Relaxed crystal structures

LiRhH (P4/mmm), relaxed in r2SCAN:
{"group": "P4/mmm", "cell": {"a": 2.702, "c": 4.006}, "sites": [["Rh", "1a", 0, 0, 0], ["Li", "1d", 0.5, 0.5, 0.5], ["H", "1c", 0.5, 0.5, 0]]}

Zr2CuH2 (I4/mmm), relaxed in r2SCAN:
{"group": "I4/mmm", "cell": {"a": 3.258, "c": 11.751}, "sites": [["Cu", "2a", 0, 0, 0], ["Zr", "4e", 0, 0, 0.3615], ["H", "4d", 0, 0.5, 0.25]]}

Zr3CuH4 (P4/mmm), relaxed in r2SCAN:
{"group": "P4/mmm", "cell": {"a": 3.302, "c": 8.251}, "sites": [["Cu", "1a", 0, 0, 0], ["Zr", "2h", 0.5, 0.5, 0.1925], ["Zr", "1b", 0, 0, 0.5], ["H", "4i", 0, 0.5, 0.3484]]}

Zr3H2 (Immm), relaxed in r2SCAN:
{"group": "Immm", "cell": {"a": 9.821, "b": 3.217, "c": 4.839}, "sites": [["Zr", "2a", 0, 0, 0], ["Zr", "4e", 0.3245, 0, 0], ["H", "4j", 0.5, 0, 0.2373]]}

Zr4H3 (I41/amd), relaxed in r2SCAN:
{"group": "I4_1/amd", "origin": 2, "cell": {"a": 6.516, "c": 9.703}, "sites": [["Zr", "8c", 0, 0, 0], ["Zr", "8d", 0, 0, 0.5], ["H", "4a", 0, 0.75, 0.125], ["H", "8e", 0, 0.25, 0.1247]]}
